Relaxed surfaces of K2Sr6Cd7Ge39 (R3)

Miller indices refer to the conventional cell with roughly a = 15.4 Å, c = 18.9 Å. A slab's termination, or an adsorbate's site, needn't be the most stable one. Unless it was free, the lattice is the bulk crystal's, which may come from another functional.

A (2-1-13) slab (21 Cd, 117 Ge, 6 K and 18 Sr atoms), relaxed in r2SCAN+rVV10 with the first 70 atoms held:
162
Lattice="10.8987 0 0 -0.029 24.3962 0 0 0 30.0915" pbc="T T F"
Ge 9.501 20.974 12.043
Ge 1.093 20.965 12.056
Ge 10.819 17.113 12.347
Ge 1.941 18.633 12.296
Ge 8.81 18.592 12.311
Sr 8 14.113 12.546
K 5.391 2.415 12.574
Ge 10.713 12.203 12.649
Sr 4.91 20.935 12.572
Cd 1.902 10.616 12.781
Ge 8.801 10.643 12.804
Sr 4.971 9.087 12.963
Sr 2.743 13.937 13.005
Ge 1.077 8.139 13.063
Ge 9.511 8.234 13.099
Sr 0.134 4.968 13.336
Ge 3.313 24.147 13.533
Ge 5.371 17.162 13.745
Ge 7.242 24.07 13.675
Ge 8.65 1.723 13.849
Cd 1.955 1.954 13.774
Ge 5.473 12.425 13.911
Ge 6.832 5.354 13.991
Ge 4.287 5.544 14.01
Ge 1.919 22.17 14.08
Ge 8.766 22.184 14.139
Ge 3.236 18.313 14.405
Ge 7.498 18.31 14.415
Ge 10.81 16.008 14.58
Ge 7.421 11.209 14.786
Ge 3.449 11.308 14.865
Cd 10.804 13.422 14.929
Cd 5.495 14.851 14.948
Ge 8.18 7.208 14.969
Cd 2.566 7.28 14.996
K 10.816 19.491 15.015
Ge 10.742 1.157 15.079
Ge 3.426 3.547 15.241
Ge 5.243 24.286 15.159
Ge 7.401 3.315 15.283
Ge 10.791 23.051 15.311
Ge 3.24 20.563 15.416
Ge 7.507 20.54 15.526
Sr 0.608 9.995 15.9
Ge 1.892 16.772 15.895
Ge 8.829 16.752 15.898
Cd 6.65 9.038 16.023
Ge 5.333 2.246 16.136
Ge 4.016 9.19 16.068
Cd 5.348 21.856 16.174
Ge 2.089 12.862 16.277
Ge 8.806 12.556 16.414
Ge 7.571 14.726 16.536
Ge 3.413 14.918 16.528
Ge 1.093 6.319 16.924
Ge 9.501 6.328 16.911
Ge 10.819 2.468 17.216
Ge 8.81 3.946 17.18
Ge 1.941 3.988 17.165
Sr 4.91 6.29 17.441
K 5.362 12.165 17.443
Sr 7.971 23.864 17.415
Ge 10.684 21.954 17.518
Cd 1.873 20.366 17.65
Ge 8.772 20.394 17.673
Sr 4.942 18.838 17.832
Ge 1.048 17.89 17.932
Sr 2.714 23.688 17.873
Ge 9.482 17.984 17.967
Sr 0.105 14.718 18.204
Ge 1.04 21.956 7.586
Ge 0.363 2.275 7.692
Cd 1.802 0.062 8.037
Ge 9.868 22.993 8.389
Sr 5.238 23.55 8.367
Ge 9.414 0.984 8.47
Ge 5.387 2.457 8.477
Sr 2.563 4.592 8.596
Ge 8.797 16.72 8.682
Ge 8.702 12.416 9.004
Ge 3.465 14.442 9.025
Ge 7.609 14.623 9.169
Ge 4.385 20.399 9.154
Cd 1.971 16.524 9.337
Sr 10.626 19.527 9.297
Ge 10.804 6.277 9.546
Ge 5.358 7.311 9.499
K 10.864 9.726 9.625
Ge 3.269 8.442 9.708
Ge 6.675 20.173 9.736
Ge 7.393 1.577 9.834
Ge 2.123 12.672 9.815
Ge 3.439 1.451 9.88
Cd 5.61 4.71 9.929
Cd 10.691 3.619 9.99
Ge 7.338 8.524 9.963
Cd 2.359 22.051 9.975
Ge 8.306 21.986 10.056
Ge 10.543 15.767 10.258
Ge 3.471 18.408 10.296
Ge 10.627 13.247 10.403
Ge 5.493 14.679 10.399
Ge 7.431 17.942 10.404
Ge 3.294 10.704 10.56
Ge 7.579 10.832 10.662
Ge 8.925 6.933 11.047
Ge 1.814 6.908 11.056
Cd 5.375 12.139 11.237
Ge 5.312 17.009 11.248
Ge 4.027 23.781 11.214
Cd 6.725 23.779 11.181
Sr 0.249 0.306 11.354
Ge 2.051 2.984 11.367
Ge 8.753 2.815 11.587
Ge 7.564 4.971 11.681
Ge 3.447 5.058 11.668
Ge 7.259 9.255 18.519
Ge 3.361 9.385 18.486
Ge 5.39 2.462 18.644
Ge 8.585 11.371 18.563
Cd 2.099 11.708 18.665
Ge 4.308 15.208 18.844
Ge 5.38 22.172 18.81
Ge 6.833 15.097 18.877
Ge 1.85 7.422 19.049
Ge 8.839 7.403 19.055
Ge 3.313 3.764 19.228
Ge 0.039 1.295 19.325
Ge 7.517 3.644 19.254
Ge 10.772 10.742 19.6
Ge 7.319 20.87 19.6
Cd 2.627 17.07 19.788
Cd 5.501 0.184 19.936
Ge 8.212 16.948 19.915
Ge 3.413 20.989 19.862
Cd 10.62 23.133 19.908
Ge 5.326 9.611 20.075
Ge 7.295 12.933 20.064
Ge 3.736 13.147 20.202
Ge 2.231 1.777 20.251
Ge 10.788 8.326 20.387
Ge 8.853 1.807 20.493
Ge 7.55 5.797 20.458
Ge 3.192 5.866 20.507
K 10.882 4.774 20.582
Cd 6.446 18.677 20.815
Sr 0.587 19.597 20.797
Cd 5.396 7.153 20.94
Ge 7.876 24.021 20.967
Ge 9.772 15.681 21.307
Ge 3.894 18.968 21.319
Ge 3.285 0.017 21.378
Ge 5.484 11.798 21.393
Ge 9.259 13.411 21.382
Ge 1.717 13.71 21.439
Ge 8.827 21.81 21.419
Ge 1.932 22.389 21.384
Sr 8.292 9.977 21.503
Ge 1.222 16.036 21.848
Ge 0.137 11.824 21.934
Sr 4.588 15.868 21.897
K 5.356 21.941 22.522

A (10-10) slab (21 Cd, 117 Ge, 6 K and 18 Sr atoms), relaxed in r2SCAN+rVV10 with the first 56 atoms held:
162
Lattice="15.4336 0 0 0 18.8269 0 0 0 28.5827" pbc="T T F"
Sr 2.182 13.861 11.892
Ge 5.277 15.01 12.235
Ge 10.059 5.774 12.484
K 7.717 3.087 12.614
Ge 7.717 6.578 12.614
Sr 3.393 7.585 12.638
Ge 7.717 9.024 12.614
K 7.717 12.509 12.614
Cd 7.717 15.905 12.614
Cd 3.853 17.145 12.553
Sr 10.798 17.42 12.577
Ge 7.717 18.591 12.614
Ge 11.51 7.788 12.715
Ge 5.327 0.477 12.806
Ge 10.062 9.828 12.893
Sr 2.142 1.309 13.313
Ge 4.55 11.27 13.479
Cd 11.053 1.92 13.598
Ge 13.624 1.512 13.735
Cd 14.618 14.472 13.689
Ge 0.019 7.352 13.782
Cd 1.985 10.87 13.754
Ge 0.233 16.867 13.8
Ge 0.835 4.994 13.894
Ge 4.769 4.316 14.048
Ge 4.86 13.627 14.242
Ge 10.555 13.627 14.275
Sr 13.86 11.144 14.42
Ge 10.432 4.316 14.451
Ge 6.303 9.828 14.506
Ge 9.077 0.477 14.588
Ge 13.073 7.367 14.639
Ge 6.659 5.774 14.708
Ge 2.516 16.924 14.814
Ge 14.503 3.552 14.899
Ge 10.049 11.27 14.925
Ge 1.029 13.029 14.905
Ge 8.608 15.01 14.917
Cd 5.197 1.92 15.011
Ge 1.548 8.734 15.147
Ge 14.15 18.325 15.107
Sr 6.209 17.42 15.302
Ge 2.832 5.068 15.383
Ge 12.603 14.516 15.355
Ge 12.557 5.068 15.46
Ge 2.901 14.516 15.476
Ge 5.733 7.788 15.849
Ge 7.647 1.964 15.924
Ge 8.412 4.372 15.921
Ge 7.761 11.344 15.91
Ge 6.792 13.643 15.874
Ge 12.222 16.924 16.019
Cd 9.596 17.145 15.991
Ge 3.285 7.367 16.241
Sr 9.899 7.585 16.347
Ge 12.994 8.734 16.691
Ge 12.891 1.332 7.4
K 0.434 18.366 7.611
K 15.213 9.265 7.937
Ge 15.21 12.777 7.885
Ge 4.13 14.306 8.013
Ge 15.15 5.669 8.191
Cd 14.873 2.931 8.276
Ge 12.817 6.262 8.386
Cd 11.949 3.725 8.499
Ge 2.197 12.742 8.509
Sr 2.729 4.257 8.641
Ge 12.484 17.765 8.56
Sr 11.958 13.768 8.687
Ge 0.202 14.982 8.885
Ge 8.077 4.827 8.981
Ge 2.391 15.828 8.985
Ge 5.86 7.775 9.214
Cd 3.322 8.245 9.25
Ge 12.299 10.631 9.226
Cd 10.013 17.217 9.277
Cd 7.128 2.398 9.358
Ge 8.561 11.076 9.381
Ge 2.887 1.127 9.469
Ge 7.834 13.375 9.526
Sr 9.354 7.715 9.577
Ge 12.47 1.051 9.94
Ge 1.246 6.73 9.942
Ge 2.627 10.812 9.924
Ge 14.299 11.886 10.136
Ge 5.399 13.671 10.148
Sr 5.859 17.641 10.104
Ge 13.918 16.225 10.175
Ge 8.649 0.384 10.318
Ge 10.101 4.294 10.396
Cd 12.799 8.248 10.368
Ge 0.912 2.432 10.459
Ge 6.656 9.766 10.477
Ge 2.321 17.741 10.521
Ge 6.406 5.802 10.647
Ge 9.35 14.988 10.612
Ge 4.854 1.971 10.815
Ge 10.585 11.244 10.883
Ge 4.806 11.375 10.996
Ge 10.451 1.875 11.074
Ge 14.499 1.138 11.428
Sr 13.839 5.2 11.445
Ge 15.314 8.216 11.393
Ge 13.483 13.956 11.437
Ge 0.654 10.611 11.455
Ge 0.019 17.688 11.48
Ge 4.51 4.359 11.571
Cd 1.848 4.64 11.578
Ge 11.024 13.555 11.798
Sr 3.244 11.39 16.905
Ge 2.252 18.336 16.893
Sr 11.771 1.436 16.978
K 0.03 6.289 16.978
Cd 11.393 10.718 17.032
K 0 15.713 16.964
Ge 15.343 0.333 17.103
Ge 3.743 1.537 17.089
Ge 15.408 2.77 17.065
Cd 0.074 9.658 17.094
Ge 15.405 12.354 17.189
Ge 12.924 12.907 17.207
Ge 2.319 3.6 17.343
Sr 9.697 13.623 17.734
Ge 12.311 4.996 17.926
Cd 3.306 14.543 18.123
Cd 6.983 8.01 18.205
Ge 7.986 10.45 18.218
Ge 5.911 14.066 18.175
Ge 7.493 1.06 18.27
Cd 9.795 4.627 18.293
Ge 8.296 17.544 18.25
Ge 12.454 16.917 18.485
Sr 6.457 4.499 18.593
Ge 2.807 7.317 18.792
Ge 12.679 7.308 18.76
Ge 2.537 16.905 18.906
Ge 14.017 3.541 18.962
Ge 4.771 17.836 19.109
Ge 5.175 1.436 19.205
Ge 6.212 11.842 19.183
Ge 1.241 13.283 19.199
Cd 12.916 14.464 19.327
Ge 6.537 16.213 19.323
Ge 14.286 18.447 19.269
Ge 9.152 2.433 19.448
Ge 4.808 8.583 19.43
Ge 0.811 8.666 19.44
Ge 10.186 10.762 19.418
Ge 10.438 17.9 19.386
Ge 2.547 4.886 19.524
Ge 8.771 6.676 19.529
Ge 10.473 8.306 19.483
Sr 13.596 10.664 19.526
Sr 1.944 1.301 19.796
Ge 0.121 5.222 19.983
Ge 11.023 1.224 20.199
Ge 4.327 10.78 20.211
Cd 1.698 10.957 20.334
Ge 15.267 14.958 20.289
Ge 13.453 1.66 20.595
Ge 14.489 7.339 20.582
Ge 0.697 17.241 20.605

A (10-10) slab (21 Cd, 117 Ge, 6 K and 18 Sr atoms), relaxed in r2SCAN+rVV10 with the first 56 atoms held:
162
Lattice="15.4336 0 0 0 18.8269 0 0 0 28.5827" pbc="T T F"
Sr 2.182 13.861 11.892
Ge 5.277 15.01 12.235
Ge 10.059 5.774 12.484
K 7.717 3.087 12.614
Ge 7.717 6.578 12.614
Sr 3.393 7.585 12.638
Ge 7.717 9.024 12.614
K 7.717 12.509 12.614
Cd 7.717 15.905 12.614
Cd 3.853 17.145 12.553
Sr 10.798 17.42 12.577
Ge 7.717 18.591 12.614
Ge 11.51 7.788 12.715
Ge 5.327 0.477 12.806
Ge 10.062 9.828 12.893
Sr 2.142 1.309 13.313
Ge 4.55 11.27 13.479
Cd 11.053 1.92 13.598
Ge 13.624 1.512 13.735
Cd 14.618 14.472 13.689
Ge 0.019 7.352 13.782
Cd 1.985 10.87 13.754
Ge 0.233 16.867 13.8
Ge 0.835 4.994 13.894
Ge 4.769 4.316 14.048
Ge 4.86 13.627 14.242
Ge 10.555 13.627 14.275
Sr 13.86 11.144 14.42
Ge 10.432 4.316 14.451
Ge 6.303 9.828 14.506
Ge 9.077 0.477 14.588
Ge 13.073 7.367 14.639
Ge 6.659 5.774 14.708
Ge 2.516 16.924 14.814
Ge 14.503 3.552 14.899
Ge 10.049 11.27 14.925
Ge 1.029 13.029 14.905
Ge 8.608 15.01 14.917
Cd 5.197 1.92 15.011
Ge 1.548 8.734 15.147
Ge 14.15 18.325 15.107
Sr 6.209 17.42 15.302
Ge 2.832 5.068 15.383
Ge 12.603 14.516 15.355
Ge 12.557 5.068 15.46
Ge 2.901 14.516 15.476
Ge 5.733 7.788 15.849
Ge 7.647 1.964 15.924
Ge 8.412 4.372 15.921
Ge 7.761 11.344 15.91
Ge 6.792 13.643 15.874
Ge 12.222 16.924 16.019
Cd 9.596 17.145 15.991
Ge 3.285 7.367 16.241
Sr 9.899 7.585 16.347
Ge 12.994 8.734 16.691
Ge 12.892 1.334 7.397
K 0.429 18.356 7.61
K 15.216 9.266 7.94
Ge 15.218 12.776 7.89
Ge 4.138 14.304 8.023
Ge 15.149 5.655 8.212
Cd 14.876 2.919 8.276
Ge 12.819 6.246 8.417
Cd 11.944 3.707 8.506
Ge 2.206 12.735 8.511
Sr 2.735 4.259 8.642
Ge 12.491 17.755 8.555
Sr 11.951 13.77 8.693
Ge 0.205 14.98 8.888
Ge 8.073 4.814 8.992
Ge 2.394 15.825 8.987
Ge 5.898 7.78 9.18
Cd 3.353 8.238 9.236
Ge 12.299 10.628 9.227
Cd 10.026 17.189 9.28
Cd 7.136 2.38 9.363
Ge 8.568 11.072 9.367
Ge 2.891 1.129 9.468
Ge 7.837 13.383 9.491
Sr 9.34 7.733 9.565
Ge 12.478 1.035 9.937
Ge 1.258 6.741 9.938
Ge 2.635 10.8 9.922
Ge 14.302 11.881 10.135
Sr 5.858 17.624 10.1
Ge 5.409 13.663 10.153
Ge 13.916 16.218 10.176
Ge 8.656 0.364 10.315
Ge 10.094 4.292 10.4
Cd 12.803 8.253 10.375
Ge 0.917 2.431 10.456
Ge 6.665 9.776 10.472
Ge 2.325 17.741 10.519
Ge 6.403 5.813 10.644
Ge 9.345 14.975 10.621
Ge 4.856 1.973 10.817
Ge 10.582 11.242 10.885
Ge 4.807 11.372 11.001
Ge 10.454 1.864 11.064
Ge 14.504 1.134 11.429
Ge 15.321 8.216 11.394
Ge 13.485 13.944 11.439
Sr 13.822 5.205 11.476
Ge 0.66 10.61 11.452
Ge 0.022 17.684 11.477
Ge 4.511 4.366 11.57
Cd 1.844 4.643 11.575
Ge 11.029 13.546 11.803
Sr 3.244 11.385 16.908
Ge 2.249 18.338 16.89
Sr 11.689 1.412 16.964
K 0.03 6.288 16.98
Cd 11.392 10.719 17.035
K 0.001 15.717 16.972
Ge 15.341 0.336 17.103
Ge 3.743 1.534 17.086
Ge 15.41 2.77 17.063
Cd 0.075 9.659 17.097
Ge 15.405 12.363 17.194
Ge 12.922 12.912 17.215
Ge 2.318 3.599 17.342
Sr 9.689 13.633 17.743
Ge 12.318 4.994 17.924
Cd 3.306 14.543 18.123
Cd 6.971 8.013 18.206
Ge 7.984 10.453 18.221
Ge 5.912 14.074 18.173
Ge 7.515 1.072 18.279
Cd 9.808 4.606 18.297
Ge 8.319 17.555 18.257
Ge 12.46 16.929 18.485
Sr 6.489 4.477 18.644
Ge 2.811 7.326 18.787
Ge 12.681 7.308 18.76
Ge 2.541 16.908 18.902
Ge 14.018 3.537 18.96
Ge 4.778 17.832 19.098
Ge 5.181 1.428 19.194
Ge 6.215 11.854 19.184
Ge 1.24 13.287 19.206
Cd 12.923 14.477 19.328
Ge 6.551 16.221 19.306
Ge 14.29 18.457 19.275
Ge 4.798 8.62 19.42
Ge 0.815 8.667 19.448
Ge 10.184 10.769 19.423
Ge 10.445 17.869 19.43
Ge 9.106 2.461 19.542
Ge 2.55 4.893 19.518
Ge 8.777 6.681 19.499
Ge 10.478 8.315 19.486
Sr 13.596 10.667 19.534
Sr 1.96 1.297 19.8
Ge 0.127 5.215 19.983
Ge 11.012 1.23 20.161
Ge 4.332 10.806 20.236
Cd 1.699 10.964 20.333
Ge 15.266 14.961 20.31
Ge 13.435 1.664 20.592
Ge 14.491 7.333 20.585
Ge 0.701 17.244 20.603
